Relaxed surfaces of Li2HgSiSe4 (I-42m)

Miller indices refer to the conventional cell with roughly a = 5.8 Å, c = 11.5 Å. A slab's termination, or an adsorbate's site, needn't be the most stable one. Unless it was free, the lattice is the bulk crystal's, which may come from another functional.

A (110) slab (3 Hg, 6 Li, 12 Se and 3 Si atoms), relaxed in r2SCAN:
24
Lattice="7.0621 0 0 -2.3503 6.6595 0 0 0 26.3766" pbc="T T F"
Se 1.351 4.318 7.195
Li -0.95 3.619 7.3
Se 2.485 1.068 8.804
Si 2.2 3.371 8.979
Se 4.489 3.916 9.12
Hg -1.971 6.457 9.533
Se 1.122 4.114 10.871
Li 1.069 6.656 10.993
Li 5.835 3.275 11.172
Se 5.821 0.761 11.408
Se 2.117 0.563 13.188
Hg 2.18 3.299 13.188
Se 4.731 4.32 13.188
Si 4.632 6.592 13.188
Se 5.821 0.761 14.968
Li 5.835 3.275 15.205
Li 1.069 6.656 15.384
Se 1.122 4.114 15.505
Hg -1.971 6.457 16.843
Se 4.489 3.916 17.257
Si 2.2 3.371 17.397
Se 2.485 1.068 17.573
Li -0.95 3.619 19.076
Se 1.351 4.318 19.181

A (113) slab (8 Hg, 16 Li, 32 Se and 8 Si atoms), relaxed in r2SCAN with the first 29 atoms held:
64
Lattice="8.1577 0 0 4.0789 16.813 0 0 0 27.2227" pbc="T T F"
Se 4.079 8.229 11.266
Li 6.118 14.337 11.425
Li 10.197 14.337 11.425
Se 6.375 11.851 11.761
Se 9.94 11.851 11.761
Si 4.079 0.985 12.125
Hg 8.158 0.985 12.125
Se 8.158 15.525 12.312
Se 4.079 15.151 12.664
Li 2.039 4.446 12.824
Li 6.118 4.446 12.824
Se 2.296 1.96 13.16
Se 5.861 1.96 13.16
Si 4.079 7.907 13.523
Hg 8.158 7.907 13.523
Se 4.079 5.635 13.711
Se 8.158 5.261 14.063
Li 6.118 11.368 14.223
Li 10.197 11.368 14.223
Se 2.296 8.882 14.558
Se 5.861 8.882 14.558
Si 4.079 14.829 14.922
Hg 8.158 14.829 14.922
Se 4.079 12.557 15.109
Se 8.158 12.183 15.462
Li 2.039 1.477 15.621
Li 6.118 1.477 15.621
Se 5.861 15.805 15.957
Se 10.454 15.805 15.957
Se 8.919 3.864 7.129
Li 1.97 1.844 8.287
Se 8.149 11.265 8.429
Si 8.346 3.791 9.221
Se 8.029 1.571 9.599
Se 4.125 1.188 9.851
Hg 4.226 3.798 9.943
Li 1.972 7.392 10.105
Li 6.204 7.475 10.081
Se 6.521 4.998 10.167
Se 1.878 4.925 10.437
Si 8.16 10.873 10.512
Se 8.176 8.612 10.969
Hg 4.078 10.864 11.306
Hg 4.267 4.799 16.275
Si 8.19 4.913 16.324
Se 8.147 2.652 16.492
Se 4.031 2.176 16.856
Li 6.458 8.209 16.877
Li 9.939 8.232 16.907
Se 1.885 5.788 17.389
Se 6.448 5.797 17.486
Si 8.175 11.698 17.709
Hg 4.105 12.377 17.777
Se 8.179 9.496 18.049
Li 9.899 15.044 18.278
Li 6.489 15.066 18.315
Se 6.41 12.608 18.923
Se 9.946 12.607 18.916
Si 3.878 1.7 19.122
Hg 7.688 2.669 19.168
Li 3.008 4.473 19.31
Se 8.229 16.339 19.498
Se 1.958 2.414 20.234
Se 5.365 3.07 20.219

A (113) slab (12 Hg, 24 Li, 48 Se and 12 Si atoms), relaxed in r2SCAN with the first 29 atoms held:
96
Lattice="8.1577 0 0 4.0789 16.813 0 0 0 32.8171" pbc="T T F"
Se 8.158 5.261 14.063
Li 6.118 11.368 14.223
Li 10.197 11.368 14.223
Se 2.296 8.882 14.558
Se 5.861 8.882 14.558
Si 4.079 14.829 14.922
Hg 8.158 14.829 14.922
Se 4.079 12.557 15.109
Se 8.158 12.183 15.462
Li 2.039 1.477 15.621
Li 6.118 1.477 15.621
Se 5.861 15.805 15.957
Se 10.454 15.805 15.957
Hg 4.079 4.938 16.32
Si 8.158 4.938 16.32
Se 8.158 2.666 16.508
Se 4.079 2.292 16.86
Li 2.039 8.4 17.02
Li 6.118 8.4 17.02
Se 1.783 5.914 17.355
Se 6.375 5.914 17.355
Hg 4.079 11.861 17.719
Si 8.158 11.861 17.719
Se 8.158 9.588 17.906
Se 4.079 9.214 18.259
Li 6.118 15.322 18.418
Li 10.197 15.322 18.418
Se 6.375 12.836 18.754
Se 9.94 12.836 18.754
Se 9.078 3.963 7.167
Li 1.952 1.868 8.302
Se 8.136 11.253 8.415
Si 8.353 3.867 9.212
Se 7.962 1.652 9.552
Se 4.071 1.272 9.846
Hg 4.137 3.899 9.949
Se 6.466 5.093 10
Li 6.215 7.596 10.034
Li 1.976 7.416 10.13
Si 8.162 10.938 10.511
Se 1.797 4.955 10.576
Se 8.193 8.672 10.969
Se 4.091 8.227 11.272
Hg 4.073 10.889 11.366
Li 10.17 14.428 11.521
Li 6.13 14.402 11.572
Se 6.407 11.935 11.762
Se 9.911 11.959 11.75
Si 4.008 1.053 12.107
Hg 8.086 1.11 12.074
Se 8.15 15.582 12.325
Li 6.206 4.534 12.577
Se 4.064 15.23 12.672
Li 2.077 4.438 12.987
Se 2.23 1.958 13.2
Se 5.769 2.068 13.158
Hg 8.153 7.874 13.482
Si 4.083 7.886 13.559
Se 4.16 5.621 13.71
Si 4.089 1.953 19.121
Hg 8.171 1.954 19.088
Se 8.164 16.493 19.3
Se 4.093 16.157 19.66
Li 1.995 5.403 19.817
Li 6.138 5.413 19.815
Se 2.312 2.932 20.167
Se 5.867 2.936 20.157
Hg 8.133 8.816 20.49
Si 4.066 8.868 20.505
Se 4.061 6.594 20.632
Se 8.148 6.205 21.076
Li 5.997 12.268 21.189
Li 10.085 12.306 21.221
Se 5.839 9.79 21.601
Se 10.44 9.82 21.558
Hg 8.306 15.647 21.867
Si 4.08 15.778 21.92
Se 3.983 13.515 22.041
Se 8 13.024 22.413
Li 1.774 2.262 22.499
Li 6.452 2.264 22.475
Se 5.93 16.629 23.002
Se 10.488 16.658 23.069
Si 8.165 5.725 23.327
Hg 4.083 6.406 23.291
Se 8.187 3.524 23.661
Li 9.881 9.081 23.874
Li 6.458 9.06 23.955
Se 1.79 6.644 24.503
Se 6.367 6.599 24.516
Si 7.892 12.542 24.68
Hg 3.554 13.517 24.729
Li 7.04 15.316 24.925
Se 8.2 10.378 25.082
Se 5.969 13.239 25.803
Se 9.377 13.929 25.761

A (111) slab (6 Hg, 12 Li, 24 Se and 6 Si atoms), relaxed in r2SCAN with the first 18 atoms held:
48
Lattice="8.1577 0 0 -4.0789 12.2303 0 0 0 27.1143" pbc="T T F"
Se -2.296 12.211 11.622
Se 2.296 12.211 11.622
Li -2.039 7.472 12.109
Li 2.039 7.472 12.109
Se 4.079 8.935 12.354
Se 0 8.763 12.838
Hg 0 4.075 13.07
Si 4.079 4.075 13.07
Se 2.296 5.415 13.544
Se 5.861 5.415 13.544
Li 2.039 0.677 14.031
Li 6.118 0.677 14.031
Se 4.079 2.139 14.276
Se 0 1.968 14.761
Si 0 9.51 14.993
Hg 4.079 9.51 14.993
Se -1.783 10.85 15.467
Se 1.783 10.85 15.467
Se 0.082 4.56 7.075
Li 2.544 8.704 8.367
Se 4.195 10.412 8.875
Si -0.003 5.363 9.039
Se -1.648 6.95 9.561
Se 1.811 6.787 9.7
Hg 4.239 5.828 9.76
Li 1.951 2.133 10.22
Li 6.185 2.133 10.261
Se -0.01 3.554 10.504
Se 4.07 3.355 10.892
Si 4.083 10.786 11.017
Hg -0.003 11.08 11.669
Li 2.071 6.102 15.976
Li 6.129 6.027 16.056
Se 0.004 7.564 16.166
Hg 4.233 3.269 16.688
Se 4.101 7.425 16.651
Si -0.011 2.555 16.963
Se 1.8 3.98 17.422
Se 6.472 3.994 17.673
Li 2.464 11.204 17.906
Li -2.362 11.292 17.866
Se 0.04 0.801 18.335
Hg -0.039 8.644 18.635
Si 4.108 7.953 18.9
Se -2.332 9.416 19.525
Se 2.3 9.284 19.567
Li 2.265 4.94 19.655
Se 4.34 6.082 20.022

A (111) slab (9 Hg, 18 Li, 36 Se and 9 Si atoms), relaxed in r2SCAN with the first 16 atoms held:
72
Lattice="8.1577 0 0 -4.0789 12.2303 0 0 0 32.8823" pbc="T T F"
Se 0 1.968 14.761
Si 0 9.51 14.993
Hg 4.079 9.51 14.993
Se -1.783 10.85 15.467
Se 1.783 10.85 15.467
Li 2.039 6.112 15.954
Li 6.118 6.112 15.954
Se 0 7.574 16.199
Se 4.079 7.403 16.683
Si 0 2.714 16.915
Hg 4.079 2.714 16.915
Se 1.783 4.055 17.39
Se 6.375 4.055 17.39
Li -2.039 11.547 17.877
Li 2.039 11.547 17.877
Se 0 0.779 18.122
Se 0.922 4.061 7.452
Li 2.48 8.696 8.483
Se 4.251 10.291 8.843
Si 0.247 5.177 9.194
Se -1.524 6.729 9.151
Li 1.794 2.559 9.431
Hg 4.346 5.712 9.708
Se 1.901 6.748 9.846
Li 6.114 2.175 10.33
Se -0.059 3.523 10.744
Se 3.964 3.337 10.901
Si 4.109 10.855 10.953
Se 1.737 0.193 11.377
Se 2.254 12.192 11.496
Li -1.932 7.479 11.71
Hg -0.165 11.1 11.681
Li 2.195 7.564 12.197
Se 4.235 9.02 12.33
Se 0.044 8.741 12.841
Si 4.043 4.097 13.071
Hg -0.066 4.185 13.281
Se 5.776 5.545 13.469
Se 2.288 5.455 13.587
Li 2.024 0.703 13.918
Li 6.139 0.67 13.955
Se 4.095 2.158 14.271
Se 4.087 0.618 18.586
Si 4.068 8.167 18.82
Hg -0.025 8.093 18.856
Se 2.271 9.475 19.316
Se -2.306 9.476 19.377
Li 1.983 4.712 19.825
Li 6.102 4.689 19.83
Se 4.046 6.2 19.995
Se -0.044 6.009 20.544
Hg -0.012 1.204 20.77
Si 4.08 1.33 20.753
Se 2.29 2.65 21.242
Se 5.859 2.652 21.304
Li 2.048 10.126 21.759
Li -2.017 10.055 21.893
Se -0.002 11.598 21.912
Hg 4.268 7.274 22.392
Se 4.09 11.412 22.458
Si -0.01 6.611 22.753
Se 1.817 8.007 23.185
Se -1.703 8.015 23.484
Li 1.733 3.093 23.626
Li 6.544 3.001 23.726
Se 0.055 4.836 24.094
Hg 4.046 0.431 24.379
Si 4.111 11.984 24.704
Se 1.756 1.22 25.288
Se 6.37 1.065 25.365
Li 2.29 8.962 25.418
Se 4.353 10.117 25.828

A (114) slab (5 Hg, 10 Li, 20 Se and 5 Si atoms), relaxed in r2SCAN with the first 16 atoms held:
40
Lattice="8.1577 0 0 4.0789 9.9892 0 0 0 26.9232" pbc="T T F"
Se 8.158 7.709 11.481
Hg 4.079 9.985 11.614
Si 8.158 9.985 11.614
Se 4.079 7.289 11.778
Se 2.296 0.817 12.775
Se 5.861 0.817 12.775
Li 2.039 3.325 12.791
Li 6.118 3.325 12.791
Se 4.079 4.378 13.835
Si 4.079 6.654 13.968
Hg 8.158 6.654 13.968
Se 8.158 3.958 14.132
Se 5.861 7.475 15.129
Se 10.454 7.475 15.129
Li 6.118 9.983 15.145
Li 10.197 9.983 15.145
Se 8.923 3.525 7.062
Li 1.974 1.362 7.937
Si 8.345 3.158 9.122
Se 8.027 0.91 9.189
Se 4.127 0.509 9.391
Hg 4.216 3.08 9.846
Se 6.521 4.219 10.226
Se 1.868 4.116 10.49
Li 6.152 6.65 10.563
Li 10.165 6.594 10.568
Se 8.149 1.041 16.169
Hg 4.28 3.199 16.247
Si 8.197 3.305 16.325
Se 4.033 0.52 16.475
Li 6.492 6.502 17.361
Li 9.976 6.503 17.359
Se 1.895 4.018 17.495
Se 6.456 4.017 17.596
Se 8.247 7.535 18.737
Si 7.967 9.74 18.656
Hg 7.696 0.706 18.821
Li 3.025 2.466 19.217
Se 1.965 0.3 19.852
Se 5.377 0.96 19.928
